Relaxed point defects in AlN (F-43m)

Each is one defect in a periodic cell, named by the atoms that it adds and removes. Nearby atoms may have rearranged, and its site needn't be the most stable one. Unless it was free, the lattice is the bulk crystal's, which may come from another functional.

N in place of one Al atom (Al35N37, charge -2), loosely relaxed in r2SCAN:
72
Lattice="0 -4.37 8.74 8.74 0 4.37 -4.37 8.74 0" pbc="T T T"
N -1.112 3.285 1.13
N 1.209 1.216 1.227
Al 2.171 0.037 2.165
Al 0.031 2.167 2.184
Al -2.209 4.383 2.195
Al -0.039 6.547 2.175
N 1.087 -1.083 3.279
N -1.101 1.102 3.3
N 3.3 1.1 3.313
N 1.098 3.312 3.296
N -1.122 5.468 3.284
N 3.269 5.451 3.268
N 0.997 7.633 3.267
N 3.713 8.292 4.072
Al 2.181 6.605 4.29
Al -0.01 -0.006 4.382
Al 4.351 0.001 4.387
Al -2.19 2.201 4.394
Al 2.178 2.194 4.362
Al 6.518 2.203 4.423
Al 0.012 4.391 4.356
Al 4.355 4.393 4.368
Al -2.21 6.559 4.381
N -1.044 3.291 5.417
N 1.095 5.489 5.44
N 3.152 7.7 5.43
N 3.26 -1.095 5.476
N 1.094 1.087 5.464
N 5.418 1.112 5.498
N 3.265 3.295 5.472
N -3.291 5.46 5.483
N 5.451 5.485 5.459
Al 2.17 4.4 6.542
Al 4.368 6.632 6.5
Al -0.017 -2.252 6.641
Al 4.378 -2.18 6.551
Al 2.164 -0.015 6.571
Al 6.533 0.052 6.573
Al -0.013 2.187 6.553
Al 4.336 2.203 6.576
Al -2.161 4.35 6.56
N -3.019 3.075 7.447
N 5.468 -1.088 7.645
N 1.088 3.286 7.642
N -1.074 5.475 7.639
N 3.278 5.503 7.619
N 1.098 -1.121 7.665
N -1.036 1.037 7.656
N 3.254 1.091 7.652
N 5.44 3.29 7.659
Al 4.373 0.005 8.741
Al -2.16 2.182 8.71
Al 2.169 2.188 8.747
Al -0.016 4.373 8.743
Al 4.351 4.39 8.747
Al 2.177 -2.224 8.779
Al 6.549 -2.185 8.754
Al 0.009 -0.039 8.758
N 5.458 -3.291 9.834
N 3.311 -1.077 9.826
N 1.087 1.082 9.842
N 5.458 1.074 9.808
N -1.094 3.272 9.834
N 3.257 3.285 9.816
N 7.651 -1.121 9.863
Al 4.373 -2.187 10.934
Al 2.2 -0.016 10.92
Al 6.55 0.011 10.936
Al 4.379 2.241 10.974
Al 2.174 4.316 10.982
N 5.451 -1.074 12.037
N 7.49 -3.265 12.055

N in place of one Al atom (Al35N37, charge -4), loosely relaxed in r2SCAN:
72
Lattice="0 -4.37 8.74 8.74 0 4.37 -4.37 8.74 0" pbc="T T T"
N -1.064 3.253 1.08
N 1.253 1.197 1.203
Al 0.043 2.134 2.126
Al -0.04 6.539 2.135
Al 2.207 0.021 2.155
Al -2.141 4.303 2.185
N -1.085 1.108 3.241
N 0.982 7.638 3.162
N 1.21 -1.105 3.329
N 3.324 1.114 3.291
N 1.098 3.304 3.277
N -1.087 5.434 3.268
N 3.244 5.489 3.283
Al 0.024 0.011 4.293
Al 2.21 2.214 4.343
Al 6.563 2.164 4.336
Al 4.436 0.021 4.372
Al -2.167 2.163 4.366
Al 0.015 4.369 4.366
Al 4.356 4.428 4.376
Al -2.117 6.546 4.405
Al 2.177 6.66 4.375
N 7.271 -0.498 4.876
N 1.114 1.11 5.427
N -1.064 3.27 5.431
N 3.308 -1.066 5.468
N 5.369 1.23 5.482
N 3.246 3.345 5.467
N 5.55 5.391 5.482
N -3.237 5.465 5.466
N 1.041 5.484 5.451
N 3.262 7.22 5.9
Al -0.018 -2.168 6.52
Al 2.196 0.019 6.532
Al 6.56 0.007 6.463
Al 0.003 2.183 6.535
Al 4.373 -2.16 6.556
Al 4.33 2.257 6.563
Al -2.201 4.335 6.587
Al 2.19 4.457 6.552
Al 4.549 6.428 6.69
N -3.143 3.135 7.521
N 1.122 -1.085 7.608
N 5.422 -1.056 7.638
N -1.049 1.052 7.625
N 3.248 1.136 7.64
N 1.085 3.294 7.628
N -1.093 5.473 7.62
N 5.471 3.278 7.68
N 3.322 5.379 7.753
Al 2.17 -2.208 8.746
Al 6.571 -2.156 8.7
Al 0.01 -0.041 8.712
Al 4.358 0.026 8.719
Al -2.201 2.183 8.702
Al 2.163 2.207 8.747
Al -0.029 4.381 8.719
Al 4.389 4.331 8.826
N 7.671 -1.026 9.745
N 5.416 -3.256 9.764
N 3.282 -1.043 9.81
N 1.077 1.075 9.805
N 5.453 1.085 9.796
N -1.102 3.257 9.793
N 3.258 3.25 9.855
Al 4.376 -2.155 10.903
Al 2.188 0.016 10.922
Al 6.557 -0.002 10.896
Al 2.179 4.401 10.946
Al 4.379 2.208 10.969
N 7.455 -3.03 11.76
N 5.418 -1.02 12.006

N in place of one Al atom (Al35N37, charge +1, atomic moments summing to 0.7 μB), loosely relaxed in r2SCAN:
72
Lattice="0 -4.37 8.74 8.74 0 4.37 -4.37 8.74 0" pbc="T T T"
N 1.019 1.022 1.042
N -1.112 3.276 1.094
Al 2.169 -0.04 2.184
Al -0.055 2.176 2.184
Al -2.2 4.365 2.193
Al 2.164 4.352 2.173
Al -0.013 6.544 2.183
N 1.079 -1.095 3.284
N -1.113 1.094 3.292
N 3.243 1.084 3.261
N 1.066 3.257 3.261
N 3.262 5.447 3.269
N -1.107 5.459 3.28
N 1.077 7.643 3.273
Al 2.184 6.559 4.324
Al -0.015 -0.004 4.386
Al 4.348 -0.004 4.364
Al 2.161 2.178 4.367
Al 6.541 2.177 4.403
Al -0.014 4.372 4.371
Al 4.358 4.354 4.368
Al -2.193 6.554 4.374
N 4.357 8.723 4.385
N 1.104 5.485 5.449
N 3.348 7.719 5.388
N 3.264 -1.092 5.463
N 1.072 1.092 5.468
N 5.441 1.089 5.462
N -1.125 3.289 5.484
N 3.262 3.27 5.455
N -3.293 5.463 5.462
N 5.447 5.454 5.463
Al 4.372 -2.174 6.547
Al 2.177 4.372 6.543
Al 0.015 -2.191 6.564
Al 2.172 0.005 6.556
Al 6.549 0.041 6.551
Al -0.017 2.193 6.56
Al 4.348 2.184 6.558
Al -2.206 4.408 6.566
Al 4.397 6.558 6.551
N 1.075 -1.091 7.649
N 5.479 -1.088 7.633
N 1.085 3.282 7.644
N 5.446 3.275 7.649
N -1.094 5.467 7.645
N 3.27 5.48 7.623
N -1.123 1.11 7.653
N 3.268 1.084 7.651
N -3.351 3.326 7.716
Al 2.166 -2.194 8.704
Al 6.556 -2.185 8.742
Al -0.02 0.005 8.742
Al 4.36 -0.004 8.741
Al 2.17 2.179 8.731
Al 0 4.368 8.741
Al 4.356 4.374 8.731
Al -2.202 2.183 8.777
Al 6.53 2.192 8.756
N 5.472 -3.284 9.842
N 3.254 -1.122 9.825
N 1.079 1.088 9.83
N -1.102 3.274 9.832
N 3.263 3.276 9.824
N 7.637 -1.107 9.857
N 5.443 1.102 9.859
Al 4.358 -2.202 10.923
Al 6.539 -0.005 10.939
Al 4.318 2.186 10.928
Al 2.176 4.335 10.925
N 5.459 -1.119 12.021
N 7.67 -3.327 12.063

N in place of one Al atom (Al35N37, charge -1, atomic moments summing to 0.7 μB), loosely relaxed in r2SCAN:
72
Lattice="0 -4.37 8.74 8.74 0 4.37 -4.37 8.74 0" pbc="T T T"
N -1.107 3.28 1.128
N 1.184 1.199 1.203
Al 2.167 0.042 2.161
Al 0.038 2.169 2.191
Al -2.208 4.379 2.194
Al -0.049 6.541 2.17
N 1.081 -1.081 3.271
N -1.095 1.098 3.311
N 3.293 1.101 3.306
N 1.099 3.312 3.301
N -1.125 5.464 3.284
N 3.278 5.458 3.27
N 0.989 7.629 3.263
N 3.532 8.312 3.945
Al 2.156 6.577 4.282
Al -0.007 -0.016 4.396
Al 4.335 -0.001 4.384
Al -2.187 2.201 4.4
Al 2.178 2.192 4.368
Al 0.006 4.391 4.362
Al 4.367 4.381 4.366
Al -2.213 6.56 4.376
Al 6.523 2.185 4.458
N 3.203 7.807 5.32
N -1.053 3.296 5.44
N 1.102 5.501 5.444
N 5.458 5.484 5.448
N 3.254 -1.098 5.477
N 1.093 1.084 5.471
N 5.41 1.103 5.498
N 3.27 3.293 5.469
N -3.289 5.453 5.481
Al 2.178 4.402 6.538
Al 4.391 6.643 6.468
Al 0.016 -2.275 6.649
Al 4.378 -2.17 6.556
Al 2.163 -0.019 6.577
Al 6.538 0.076 6.57
Al -0.002 2.19 6.556
Al 4.332 2.2 6.579
Al -2.158 4.364 6.568
N -3.093 3.157 7.512
N 5.493 -1.081 7.637
N 1.098 3.292 7.642
N -1.067 5.483 7.645
N 3.288 5.526 7.593
N 1.089 -1.125 7.675
N -1.051 1.062 7.657
N 3.261 1.084 7.658
N 5.443 3.286 7.658
Al 4.384 0.007 8.749
Al -2.167 2.2 8.715
Al 2.172 2.183 8.742
Al -0.01 4.375 8.74
Al 4.355 4.395 8.732
Al 2.181 -2.22 8.787
Al 6.563 -2.183 8.75
Al 0.003 -0.027 8.759
N 5.474 -3.287 9.841
N 3.318 -1.079 9.834
N 1.087 1.085 9.842
N 5.467 1.081 9.832
N -1.094 3.28 9.831
N 3.26 3.29 9.81
N 7.66 -1.151 9.897
Al 4.375 -2.189 10.938
Al 2.2 -0.014 10.921
Al 6.562 0.003 10.946
Al 2.139 4.292 10.939
Al 4.379 2.245 10.969
N 5.483 -1.108 12.043
N 7.558 -3.424 12.178

N in place of one Al atom (Al35N37, charge -3, atomic moments summing to 0.7 μB), loosely relaxed in r2SCAN:
72
Lattice="0 -4.37 8.74 8.74 0 4.37 -4.37 8.74 0" pbc="T T T"
N -1.08 3.262 1.084
N 1.232 1.196 1.196
Al 2.193 0.024 2.147
Al 0.05 2.158 2.131
Al -2.147 4.323 2.188
Al -0.03 6.548 2.156
N -1.072 1.119 3.249
N 1.005 7.644 3.222
N 1.178 -1.105 3.309
N 3.304 1.118 3.285
N 1.102 3.314 3.279
N -1.087 5.445 3.275
N 3.267 5.481 3.27
Al 0.023 0.015 4.312
Al 2.199 2.214 4.345
Al 6.562 2.169 4.331
Al 2.202 6.621 4.329
Al 4.376 0.027 4.36
Al -2.165 2.179 4.367
Al 0.017 4.376 4.368
Al 4.364 4.415 4.372
Al -2.138 6.547 4.399
N 7.401 -0.485 4.861
N 1.11 1.11 5.434
N -1.064 3.28 5.433
N 1.072 5.489 5.449
N 3.295 -1.074 5.468
N 5.387 1.166 5.473
N 3.26 3.327 5.466
N 5.526 5.417 5.485
N -3.253 5.465 5.459
N 3.24 7.269 5.843
Al -0.02 -2.177 6.533
Al 2.186 0.012 6.54
Al 6.582 0.053 6.498
Al -0.004 2.184 6.538
Al 4.373 -2.168 6.557
Al 4.34 2.228 6.558
Al -2.209 4.339 6.585
Al 2.181 4.418 6.555
Al 4.515 6.424 6.695
N -3.153 3.141 7.529
N 1.112 -1.087 7.616
N 5.449 -1.057 7.623
N -1.055 1.056 7.63
N 3.253 1.123 7.638
N 1.082 3.287 7.632
N -1.093 5.472 7.619
N 5.464 3.278 7.666
N 3.299 5.398 7.727
Al 2.165 -2.21 8.745
Al 6.559 -2.161 8.724
Al 0.007 -0.034 8.719
Al 4.367 0.021 8.715
Al -2.196 2.19 8.704
Al 2.166 2.198 8.744
Al -0.031 4.378 8.72
Al 4.375 4.336 8.81
N 5.414 -3.262 9.775
N 3.289 -1.048 9.804
N 7.667 -1.035 9.756
N 1.078 1.083 9.816
N 5.463 1.086 9.789
N -1.095 3.26 9.807
N 3.253 3.253 9.849
Al 4.369 -2.157 10.903
Al 2.194 0.011 10.913
Al 6.557 0.002 10.899
Al 4.393 2.206 10.949
Al 2.178 4.405 10.941
N 7.472 -3.063 11.793
N 5.424 -1.032 12.008

N in place of one Al atom (Al35N37, charge +3, atomic moments summing to 0.7 μB), loosely relaxed in r2SCAN:
72
Lattice="0 -4.37 8.74 8.74 0 4.37 -4.37 8.74 0" pbc="T T T"
N -1.096 3.256 1.093
N 1.264 1.288 1.282
Al 2.215 -0.007 2.235
Al -2.2 4.347 2.192
Al 2.16 4.34 2.174
Al -0.04 6.529 2.164
Al -0.031 2.23 2.25
N 1.067 -1.081 3.263
N -1.1 1.087 3.295
N 3.28 1.102 3.3
N 1.077 3.3 3.319
N 3.281 5.437 3.275
N -1.118 5.457 3.273
N 1.063 7.636 3.265
Al 2.105 6.474 4.265
Al -0.012 -0.008 4.399
Al 4.339 -0.008 4.381
Al 2.168 2.184 4.392
Al 4.373 4.32 4.371
Al -0.036 4.383 4.392
Al -2.198 6.561 4.356
Al 6.535 2.155 4.459
N 3.455 7.83 5.159
N -3.308 5.463 5.436
N 3.25 -1.098 5.462
N 1.058 1.098 5.48
N 5.437 1.072 5.466
N -1.159 3.304 5.516
N 3.27 3.272 5.466
N 5.45 5.435 5.452
N 1.095 5.491 5.461
Al 0.063 -2.195 6.546
Al 4.366 -2.162 6.548
Al 2.183 4.374 6.54
Al -2.216 4.469 6.545
Al 4.441 6.542 6.532
Al 2.163 0.005 6.551
Al 6.539 0.08 6.555
Al -0.028 2.204 6.569
Al 4.34 2.179 6.56
N 5.509 -1.084 7.614
N 3.27 1.073 7.65
N 1.084 3.295 7.64
N 5.447 3.263 7.643
N 3.28 5.51 7.589
N 1.061 -1.097 7.662
N -1.154 1.141 7.666
N -1.109 5.481 7.655
N -3.587 3.468 7.832
Al 6.57 -2.183 8.733
Al 2.22 -2.125 8.729
Al -0.032 0.01 8.742
Al 4.384 0.001 8.728
Al 2.153 2.163 8.7
Al -0.009 4.376 8.728
Al 4.357 4.378 8.694
Al -2.214 2.176 8.817
Al 6.533 2.198 8.758
N 5.481 -3.28 9.839
N 3.312 -1.081 9.846
N 1.078 1.087 9.829
N -1.121 3.294 9.823
N 3.266 3.275 9.799
N 7.643 -1.136 9.886
N 5.464 1.098 9.862
Al 4.265 2.109 10.844
Al 2.105 4.267 10.845
Al 4.378 -2.197 10.941
Al 6.553 -0.013 10.953
N 5.511 -1.155 12.038
N 7.818 -3.584 12.2
N 4.062 4.072 12.811

Al in place of one N atom (Al37N35, charge +2), loosely relaxed in r2SCAN:
72
Lattice="0 -4.37 8.74 8.74 0 4.37 -4.37 8.74 0" pbc="T T T"
N -1.126 3.329 1.082
Al -0.14 2.119 2.128
Al -2.218 4.376 2.206
Al 2.174 4.407 2.205
Al -0.009 6.534 2.189
Al 2.361 0.024 2.443
N 1.072 3.208 3.196
N 1.1 -1.047 3.278
N -1.127 1.074 3.335
N -1.112 5.472 3.273
N 3.255 5.495 3.304
N 1.049 7.652 3.273
N 3.365 1.15 3.417
Al -0.011 4.336 4.322
Al -0.013 0.019 4.404
Al 4.418 0.01 4.45
Al 2.173 2.214 4.399
Al 6.515 2.228 4.38
Al 4.335 4.377 4.377
Al 2.115 6.52 4.374
Al -2.189 6.565 4.378
Al 8.336 0.101 4.494
N -1.081 3.263 5.438
N -3.308 5.488 5.441
N 3.273 -1.096 5.483
N 1.093 1.103 5.475
N 5.481 1.113 5.51
N 3.259 3.301 5.474
N 1.046 5.42 5.454
N 5.422 5.457 5.485
N 3.139 7.564 5.512
Al -2.193 4.372 6.38
Al 0.005 6.549 6.534
Al -0.018 -2.179 6.573
Al 2.194 0.032 6.552
Al 6.523 -0.001 6.608
Al 0.002 2.186 6.556
Al 4.359 2.213 6.56
Al 2.188 4.388 6.553
Al 4.343 6.574 6.564
N -1.081 1.08 7.637
N 1.111 3.271 7.644
N -1.146 5.401 7.635
N 1.115 -1.094 7.682
N 5.413 -1.098 7.683
N 3.283 1.108 7.653
N 5.445 3.291 7.668
N -3.253 3.372 7.738
N 3.257 5.483 7.659
Al -2.201 2.022 8.743
Al 2.2 2.184 8.749
Al 6.538 2.196 8.749
Al 0.134 4.375 8.733
Al 4.334 4.385 8.735
Al 6.556 -2.162 8.756
Al 2.386 -1.92 8.751
Al 0.001 0.007 8.753
Al 4.414 0.093 8.762
Al -2.342 4.539 8.894
N 5.445 -3.252 9.833
N 7.646 -1.081 9.848
N 1.082 1.112 9.834
N -1.151 3.283 9.776
N 3.363 -0.941 9.894
N 5.469 1.158 9.886
N 3.266 3.294 9.853
Al 4.362 -2.159 10.942
Al 6.544 0.001 10.927
Al 2.138 4.376 10.908
Al 4.337 2.217 10.958
N 7.534 -3.233 11.954
N 5.443 -1.055 12.03

Al in place of one N atom (Al37N35, charge +4), loosely relaxed in r2SCAN:
72
Lattice="0 -4.37 8.74 8.74 0 4.37 -4.37 8.74 0" pbc="T T T"
N -1.093 3.29 1.09
Al -2.217 4.371 2.216
Al 2.178 4.42 2.205
Al 0.016 6.536 2.215
Al -0.12 2.307 2.303
Al 2.307 -0.114 2.534
N 1.051 -1.115 3.333
N -1.095 1.087 3.279
N 3.309 1.136 3.34
N 1.103 3.292 3.267
N -1.113 5.483 3.277
N 3.267 5.498 3.309
N 1.066 7.664 3.285
Al 4.015 8.614 4.259
Al -0.028 0.014 4.408
Al 4.406 0.02 4.432
Al 2.179 2.226 4.402
Al 6.515 2.22 4.388
Al -0.008 4.386 4.366
Al 4.342 4.367 4.387
Al -2.201 6.535 4.41
Al 2.119 6.522 4.388
N 1.077 1.122 5.446
N -1.084 3.274 5.442
N 3.263 -1.091 5.478
N 5.47 1.113 5.494
N 3.266 3.293 5.478
N 1.055 5.447 5.487
N -3.316 5.471 5.464
N 5.433 5.452 5.493
N 3.204 7.614 5.508
Al -2.201 4.364 6.379
Al -0.026 -2.163 6.549
Al 4.394 -2.15 6.537
Al 2.18 0.07 6.514
Al 6.517 0.011 6.589
Al 0 2.191 6.555
Al 4.36 2.206 6.566
Al 2.192 4.375 6.56
Al 4.34 6.54 6.583
N 1.064 -1.033 7.612
N -1.091 1.093 7.643
N 1.107 3.265 7.645
N 5.429 -1.088 7.677
N 3.276 1.096 7.656
N -3.254 3.349 7.727
N 5.451 3.283 7.669
N -1.165 5.431 7.714
N 3.25 5.469 7.664
Al 2.333 -1.82 8.603
Al -0.009 0.024 8.745
Al 2.197 2.181 8.747
Al 6.538 2.193 8.742
Al 0.176 4.377 8.737
Al 4.335 4.374 8.733
Al 6.558 -2.159 8.75
Al 4.406 0.069 8.755
Al -2.201 2.008 8.754
Al -2.311 4.501 8.864
N 5.455 -3.243 9.846
N 7.629 -1.077 9.843
N 1.074 1.116 9.835
N -1.165 3.352 9.802
N 3.309 -1.017 9.876
N 5.475 1.132 9.871
N 3.267 3.293 9.861
Al 6.546 -0.005 10.933
Al 4.33 2.168 10.91
Al 2.142 4.383 10.907
Al 4.381 -2.151 10.951
N 7.587 -3.237 12.002
N 5.45 -1.062 12.037

Al in place of one N atom (Al37N35, charge +6), loosely relaxed in r2SCAN:
72
Lattice="0 -4.37 8.74 8.74 0 4.37 -4.37 8.74 0" pbc="T T T"
N -1.107 3.31 1.095
Al -2.246 4.387 2.222
Al 2.17 4.405 2.203
Al 0.057 6.494 2.24
Al -0.232 2.418 2.408
Al 2.453 -0.257 2.649
N 1.045 -1.109 3.322
N -1.108 1.096 3.291
N 3.307 1.143 3.329
N 1.091 3.306 3.281
N -1.118 5.491 3.284
N 3.26 5.492 3.31
N 1.073 7.668 3.292
Al 3.907 8.474 4.126
Al -0.03 0.025 4.405
Al 2.168 2.227 4.398
Al 6.516 2.227 4.398
Al -0.016 4.398 4.392
Al 4.337 4.355 4.391
Al -2.216 6.517 4.427
Al 2.11 6.496 4.395
Al 4.432 0.037 4.451
N 1.067 1.13 5.439
N 3.256 -1.082 5.47
N 5.475 1.125 5.502
N -1.091 3.276 5.451
N 3.26 3.283 5.476
N 1.053 5.439 5.504
N -3.336 5.473 5.464
N 5.415 5.451 5.496
N 3.205 7.614 5.515
Al -2.22 4.369 6.348
Al -0.034 -2.157 6.542
Al 4.431 -2.114 6.501
Al 2.17 0.098 6.492
Al 6.525 0.03 6.586
Al -0.004 2.191 6.559
Al 4.357 2.21 6.569
Al 2.201 4.364 6.567
Al 4.334 6.533 6.586
N 1.059 -1.042 7.61
N -1.086 1.092 7.647
N 1.106 3.262 7.648
N 5.429 -1.079 7.672
N 3.274 1.082 7.66
N 5.444 3.285 7.678
N -3.253 3.363 7.747
N -1.182 5.439 7.727
N 3.243 5.47 7.664
Al 2.47 -1.699 8.463
Al 6.568 -2.148 8.747
Al -0.007 0.02 8.75
Al 2.192 2.175 8.744
Al 0.217 4.394 8.735
Al 4.323 4.375 8.729
Al 4.432 0.086 8.755
Al -2.208 1.967 8.76
Al 6.52 2.201 8.76
Al -2.242 4.437 8.805
N 5.46 -3.223 9.847
N 7.633 -1.07 9.839
N 1.08 1.108 9.832
N -1.173 3.369 9.804
N 3.309 -1.024 9.878
N 5.483 1.128 9.879
N 3.261 3.292 9.868
Al 6.555 -0.011 10.94
Al 4.297 2.125 10.876
Al 2.127 4.395 10.887
Al 4.389 -2.144 10.953
N 7.599 -3.232 12.012
N 5.453 -1.063 12.039

Al in place of one N atom (Al37N35, charge -2), relaxed in r2SCAN:
72
Lattice="0 -4.37 8.74 8.74 0 4.37 -4.37 8.74 0" pbc="T T T"
Al 1.094 1.101 1.092
N -1.212 3.416 1.103
Al -2.253 4.451 2.211
Al 0.046 6.46 2.193
Al 2.374 -0.193 2.378
Al -0.185 2.395 2.359
N 3.257 5.416 3.25
N -1.1 5.457 3.328
N 1.099 7.6 3.27
N 1.099 -1.199 3.407
N -1.18 1.133 3.402
N 3.406 1.084 3.382
N 1.079 3.392 3.388
Al 2.189 2.195 4.33
Al 2.163 6.469 4.348
Al 0.008 0.026 4.362
Al 4.464 -0.006 4.417
Al 6.583 2.193 4.376
Al 4.372 4.373 4.358
Al -0.023 4.397 4.461
Al -2.177 6.508 4.467
N 1.098 1.141 5.424
N 3.325 -1.084 5.469
N 5.516 1.112 5.492
N -1.12 3.299 5.512
N 3.293 3.286 5.463
N -3.297 5.431 5.516
N 1.111 5.448 5.481
N 5.414 5.499 5.467
N 3.172 7.541 5.45
Al 6.638 0.043 6.546
Al 2.211 0.073 6.476
Al 4.4 2.212 6.543
Al 0.086 6.577 6.532
Al -0.007 -2.189 6.58
Al -0.012 2.183 6.552
Al -2.225 4.38 6.636
Al 2.194 4.362 6.566
Al 4.36 6.593 6.561
N 1.102 -0.968 7.51
N -0.989 5.477 7.54
N 5.512 -1.064 7.626
N -1.097 1.092 7.64
N 3.307 1.115 7.611
N -3.315 3.149 7.557
N 1.089 3.263 7.641
N 5.443 3.315 7.676
N 3.27 5.464 7.664
Al 2.357 -1.987 8.536
Al 6.552 -2.174 8.743
Al 0.005 -0.022 8.733
Al 4.444 0.049 8.692
Al -2.208 2.188 8.746
Al 2.173 2.157 8.713
Al -0.045 4.368 8.734
Al 6.512 2.23 8.81
Al 4.344 4.383 8.769
N 5.424 -3.283 9.788
N 7.642 -1.088 9.832
N 3.407 -0.997 9.791
N 1.125 1.042 9.814
N 5.46 1.098 9.829
N -0.992 3.145 9.84
N 3.241 3.25 9.811
Al 4.361 -2.192 10.9
Al 2.178 -0.078 10.884
Al 6.552 0.005 10.919
Al 4.324 2.114 10.88
Al 2.108 4.347 10.857
N 7.513 -3.287 11.897
N 5.464 -1.087 12.012
Al 4.171 4.198 12.922

Al in place of one N atom (Al37N35, charge -4), loosely relaxed in r2SCAN:
72
Lattice="0 -4.37 8.74 8.74 0 4.37 -4.37 8.74 0" pbc="T T T"
Al 1.093 1.098 1.09
N -1.211 3.413 1.099
Al -2.239 4.431 2.226
Al 0.029 6.478 2.209
Al 2.39 -0.211 2.395
Al -0.195 2.406 2.372
N 3.256 5.409 3.247
N -1.1 5.456 3.328
N 1.103 7.6 3.269
N 1.092 -1.199 3.405
N -1.177 1.131 3.404
N 3.4 1.094 3.383
N 1.083 3.389 3.388
Al -0.003 0.014 4.349
Al 2.199 2.21 4.318
Al 4.361 4.359 4.347
Al 2.177 6.482 4.333
Al 4.447 -0.022 4.396
Al -2.215 2.248 4.426
Al 6.598 2.2 4.364
Al -0.038 4.379 4.446
Al -2.162 6.528 4.449
N 1.103 1.139 5.427
N 3.324 -1.081 5.472
N 5.516 1.104 5.488
N -1.121 3.301 5.52
N 3.291 3.287 5.469
N -3.287 5.435 5.515
N 1.102 5.456 5.474
N 5.417 5.494 5.472
N 3.178 7.536 5.451
Al 4.446 -2.143 6.547
Al 2.223 0.059 6.495
Al 4.394 2.22 6.548
Al -0.011 -2.178 6.594
Al 6.661 0.031 6.555
Al -0.023 2.195 6.566
Al 2.197 4.359 6.572
Al 4.35 6.605 6.572
Al -2.213 4.369 6.659
N 1.098 -0.967 7.515
N -0.989 5.481 7.54
N 5.522 -1.06 7.625
N -1.098 1.088 7.641
N 3.305 1.126 7.612
N -3.316 3.147 7.557
N 1.093 3.266 7.641
N 5.431 3.313 7.675
N 3.268 5.459 7.665
Al 2.37 -1.976 8.527
Al 6.562 -2.162 8.733
Al -0.005 -0.038 8.726
Al 4.43 0.035 8.676
Al -2.199 2.202 8.732
Al 2.176 2.168 8.706
Al -0.065 4.355 8.72
Al 4.339 4.378 8.762
N 5.423 -3.288 9.79
N 7.643 -1.088 9.834
N 3.406 -0.994 9.794
N 1.121 1.045 9.821
N 5.457 1.102 9.822
N -0.997 3.143 9.835
N 3.243 3.25 9.801
Al 4.348 -2.178 10.911
Al 2.186 -0.096 10.895
Al 6.56 -0.005 10.929
Al 4.312 2.126 10.89
Al 2.123 4.333 10.869
N 7.52 -3.285 11.893
N 5.466 -1.089 12.014
Al 4.16 4.183 12.908

Al in place of one N atom (Al37N35, charge +3, atomic moments summing to 0.4 μB), loosely relaxed in r2SCAN:
72
Lattice="0 -4.37 8.74 8.74 0 4.37 -4.37 8.74 0" pbc="T T T"
N -1.103 3.297 1.086
Al -0.106 2.216 2.22
Al -2.213 4.369 2.209
Al 2.179 4.418 2.205
Al 0 6.54 2.199
Al 2.324 -0.04 2.486
N 1.093 3.252 3.235
N 1.075 -1.082 3.304
N -1.105 1.079 3.297
N -1.111 5.478 3.272
N 3.262 5.499 3.306
N 1.055 7.658 3.278
N 3.337 1.142 3.382
Al -0.011 4.359 4.343
Al -0.02 0.014 4.406
Al 4.411 0.013 4.442
Al 8.38 -0.024 4.374
Al 2.177 2.219 4.406
Al 6.512 2.221 4.382
Al 4.338 4.374 4.383
Al -2.195 6.549 4.391
Al 2.114 6.52 4.38
N -1.083 3.267 5.44
N 3.268 -1.097 5.479
N 1.086 1.108 5.462
N 5.477 1.11 5.502
N 3.263 3.299 5.478
N 1.046 5.432 5.469
N -3.312 5.479 5.451
N 5.431 5.454 5.489
N 3.162 7.584 5.509
Al -2.199 4.366 6.381
Al 4.381 -2.174 6.539
Al 2.189 0.046 6.536
Al -0.022 -2.173 6.562
Al 6.516 0 6.599
Al 0.001 2.188 6.554
Al 4.36 2.208 6.563
Al 2.188 4.384 6.557
Al 4.34 6.556 6.572
N 1.09 -1.065 7.648
N -1.086 1.088 7.642
N 1.107 3.268 7.644
N 5.419 -1.095 7.682
N 3.278 1.104 7.654
N 5.449 3.286 7.665
N -3.257 3.364 7.732
N -1.158 5.414 7.671
N 3.253 5.476 7.662
Al 2.355 -1.873 8.686
Al -0.003 0.015 8.75
Al -2.204 2.022 8.746
Al 2.199 2.185 8.748
Al 6.542 2.195 8.739
Al 0.154 4.378 8.734
Al 4.336 4.378 8.732
Al 6.557 -2.161 8.755
Al 4.411 0.085 8.757
Al -2.335 4.538 8.89
N 5.447 -3.246 9.842
N 7.638 -1.077 9.848
N 1.076 1.116 9.834
N -1.165 3.324 9.787
N 3.341 -0.97 9.885
N 5.477 1.148 9.874
N 3.268 3.294 9.856
Al 4.368 -2.152 10.948
Al 6.543 0.001 10.931
Al 4.338 2.196 10.934
Al 2.14 4.378 10.907
N 7.557 -3.239 11.979
N 5.446 -1.058 12.035
